Relaxed structures: Pm-3n Mo3Ga(100) on Im-3m W(100)

2 cells of Mo3Ga(100) on 5 of W(100), with [01-1] along [02-1]; the film is strained by +1.2% and +1.2% in the plane and −0.4% along its normal. The learned potential PET-MAD placed the film on the substrate, for up to three pairs of terminations. DFT then relaxed up to 6 Å on each side of the interface, with the rest of the substrate held and the rest of the film rigid, and the same atoms of each slab alone.

The interface (10 Ga, 30 Mo and 40 W atoms), relaxed in r2SCAN+rVV10:
80
Lattice="3.1589 6.3177 0 -6.3177 3.1589 0 0 0 38.4" pbc="T T F"
W -1.573 1.579 7.492
W -4.732 4.738 7.492
W -1.573 4.738 7.492
W 1.586 4.738 7.492
W -1.573 7.897 7.492
W -6.315 3.159 8.886
W -3.156 3.159 8.886
W 0.002 3.159 8.886
W -3.156 6.318 8.886
W 0.002 6.318 8.886
W -1.579 1.58 10.537
W -4.738 4.738 10.537
W -1.579 4.738 10.537
W 1.58 4.738 10.537
W -1.579 7.897 10.537
W 0 0 12.081
W -3.159 3.159 12.081
W 0 3.159 12.081
W -3.159 6.318 12.081
W 0 6.318 12.081
W -1.584 1.578 13.675
W -4.738 4.739 13.679
W -1.574 4.742 13.675
W 1.578 4.739 13.671
W -1.578 7.898 13.671
W -3.152 3.16 15.258
W -0.007 3.16 15.258
W -3.157 6.321 15.256
W 0 6.319 15.267
W 3.157 6.316 15.256
W -1.581 1.594 16.841
W -4.738 4.74 16.845
W -1.577 4.727 16.841
W 1.582 4.741 16.826
W -1.581 7.898 16.826
W -0.022 0.049 18.421
W -0.003 3.144 18.414
W -3.154 3.178 18.414
W -3.136 6.273 18.422
W 0.001 6.32 18.436
Mo 1.554 4.64 19.872
Mo -1.553 8 19.872
Mo -1.508 1.603 20.029
Mo -1.649 4.721 20.029
Ga -4.737 4.741 20.363
Ga 0.001 6.321 21.307
Mo 2.862 6.094 21.455
Mo -2.861 6.548 21.455
Mo -3.988 2.395 22.29
Mo 0.83 3.93 22.291
Ga -1.579 3.163 23.409
Mo 0.407 1.217 23.62
Mo -3.566 5.109 23.62
Mo -1.223 5.92 23.631
Mo 1.224 6.724 23.631
Ga -3.158 7.901 23.706
Mo -3.902 2.376 24.784
Mo 0.744 3.951 24.784
Mo -1.183 1.977 26.036
Mo -1.975 4.349 26.034
Ga -4.739 4.743 26.035
Mo 2.763 5.929 26.034
Ga 0 6.322 26.035
Mo -2.763 6.716 26.036
Mo -3.947 2.374 27.283
Mo 0.791 3.954 27.283
Ga -1.578 3.164 28.383
Ga -3.158 7.902 28.383
Mo 0.402 1.192 28.487
Mo -3.561 5.135 28.484
Mo -1.177 5.931 28.487
Mo 1.177 6.715 28.484
Mo -3.946 2.374 29.809
Mo 0.792 3.953 29.809
Mo -1.177 1.98 30.655
Mo -1.971 4.352 30.655
Mo 2.767 5.931 30.655
Mo -2.757 6.718 30.655
Ga -4.732 4.744 30.999
Ga 0.006 6.323 30.999

The strained slab of Pm-3n Mo3Ga(100) alone (10 Ga and 30 Mo atoms), relaxed in r2SCAN+rVV10:
40
Lattice="3.1589 6.3177 0 -6.3177 3.1589 0 0 0 24" pbc="T T F"
Mo -3.293 2.592 6.481
Mo 0.197 3.763 6.498
Ga -4.734 4.741 7.477
Ga -0.002 6.335 7.488
Mo -1.161 1.949 7.714
Mo -1.979 4.395 7.713
Mo 2.774 5.879 7.739
Mo -2.789 6.771 7.739
Mo -3.989 2.367 8.743
Mo 0.831 3.972 8.759
Mo 0.4 1.197 10.06
Ga -1.58 3.169 10.087
Mo -3.556 5.143 10.06
Mo -1.18 5.936 10.06
Mo 1.184 6.721 10.062
Ga -3.156 7.908 10.126
Mo -3.937 2.384 11.277
Mo 0.779 3.955 11.284
Mo -1.182 1.985 12.507
Mo -1.973 4.356 12.506
Ga -4.737 4.75 12.506
Mo 2.765 5.936 12.506
Ga 0.002 6.329 12.506
Mo -2.761 6.723 12.507
Mo -3.946 2.381 13.755
Mo 0.793 3.961 13.755
Ga -1.577 3.171 14.855
Ga -3.156 7.909 14.855
Mo 0.404 1.2 14.958
Mo -3.559 5.142 14.955
Mo -1.175 5.938 14.958
Mo 1.179 6.722 14.955
Mo -3.945 2.381 16.28
Mo 0.794 3.96 16.28
Mo -1.175 1.987 17.127
Mo -1.97 4.359 17.126
Mo 2.769 5.938 17.126
Mo -2.755 6.725 17.127
Ga -4.731 4.751 17.471
Ga 0.008 6.331 17.471

The interface (10 Ga, 30 Mo and 40 W atoms), relaxed in r2SCAN+rVV10:
80
Lattice="3.1589 6.3177 0 -6.3177 3.1589 0 0 0 38.4" pbc="T T F"
W -1.573 1.579 7.35
W -4.732 4.738 7.35
W -1.573 4.738 7.35
W 1.586 4.738 7.35
W -1.573 7.897 7.35
W -6.315 3.159 8.745
W -3.156 3.159 8.745
W 0.002 3.159 8.745
W -3.156 6.318 8.745
W 0.002 6.318 8.745
W -1.579 1.58 10.395
W -4.738 4.738 10.395
W -1.579 4.738 10.395
W 1.58 4.738 10.395
W -1.579 7.897 10.395
W 0 0 11.939
W -3.159 3.159 11.939
W 0 3.159 11.939
W -3.159 6.318 11.939
W 0 6.318 11.939
W -1.584 1.579 13.538
W -4.738 4.743 13.529
W -1.582 4.731 13.534
W 1.582 4.748 13.525
W -1.577 7.894 13.539
W 0.002 0.015 15.117
W -3.158 3.148 15.104
W -0.003 3.167 15.118
W -3.146 6.33 15.068
W 0 6.314 15.13
W -1.586 4.715 16.704
W -4.735 4.752 16.651
W 1.612 4.766 16.69
W -1.574 7.882 16.721
W -1.609 1.602 16.767
W -3.13 6.285 18.127
W -6.194 3.389 18.24
W -3.306 3.094 18.283
W 0.07 3.231 18.328
W -0.016 6.14 18.344
Ga -1.846 4.478 19.991
Mo -2.17 1.577 20.17
Mo -1.532 7.267 20.186
Mo 0.161 2.112 20.548
Ga 2.738 5.806 20.529
Mo -3.938 6.331 20.466
Mo -4.181 3.512 21.19
Mo 0.371 5.106 21.252
Mo -1.497 3.153 22.647
Mo -2.24 5.504 22.606
Ga -0.299 7.496 22.626
Mo -0.743 0.77 22.77
Ga 1.289 2.765 22.813
Mo -3.038 7.864 22.778
Mo -4.247 3.526 23.831
Mo 0.472 5.13 23.831
Mo -2.281 1.571 25.115
Mo 0.085 2.36 25.115
Ga -1.885 4.334 25.115
Ga 2.853 5.914 25.115
Mo -3.86 6.309 25.115
Mo -1.495 7.098 25.115
Mo -4.255 3.546 26.305
Mo 0.483 5.126 26.305
Ga 1.276 2.756 27.532
Ga -0.304 7.495 27.532
Mo -0.699 0.777 27.576
Mo -1.492 3.155 27.578
Mo -2.279 5.515 27.576
Mo -3.071 7.894 27.578
Mo -4.253 3.546 28.816
Mo 0.485 5.125 28.816
Mo -2.297 1.569 29.94
Mo 0.106 2.37 29.941
Mo -3.877 6.307 29.94
Mo -1.473 7.108 29.941
Ga -1.884 4.337 30.086
Ga 2.854 5.917 30.086
Mo -4.239 3.517 31.092
Mo 0.5 5.097 31.092

The strained slab of Pm-3n Mo3Ga(100) alone (10 Ga and 30 Mo atoms), relaxed in r2SCAN+rVV10:
40
Lattice="3.1589 6.3177 0 -6.3177 3.1589 0 0 0 24" pbc="T T F"
Ga -1.889 4.362 6.553
Ga 2.85 5.942 6.553
Mo -2.243 1.611 6.805
Mo 0.046 2.375 6.805
Mo -3.823 6.349 6.805
Mo -1.533 7.114 6.805
Mo -4.258 3.573 7.673
Mo 0.48 5.152 7.673
Mo -0.697 0.792 9.067
Ga 1.272 2.783 9.117
Mo -1.498 3.195 9.066
Mo -2.276 5.53 9.067
Ga -0.308 7.522 9.117
Mo -3.077 7.934 9.066
Mo -4.256 3.573 10.22
Mo 0.482 5.152 10.22
Mo -2.282 1.6 11.497
Mo 0.084 2.388 11.496
Ga -1.886 4.363 11.496
Ga 2.852 5.942 11.496
Mo -3.861 6.338 11.497
Mo -1.496 7.127 11.496
Mo -4.256 3.575 12.687
Mo 0.482 5.154 12.687
Ga 1.274 2.785 13.914
Ga -0.305 7.523 13.914
Mo -0.7 0.806 13.957
Mo -1.493 3.184 13.959
Mo -2.28 5.544 13.957
Mo -3.072 7.922 13.959
Mo -4.254 3.575 15.198
Mo 0.484 5.154 15.198
Mo -2.298 1.598 16.322
Mo 0.105 2.399 16.323
Mo -3.878 6.336 16.322
Mo -1.474 7.137 16.323
Ga -1.885 4.366 16.468
Ga 2.853 5.945 16.468
Mo -4.24 3.546 17.474
Mo 0.499 5.126 17.474
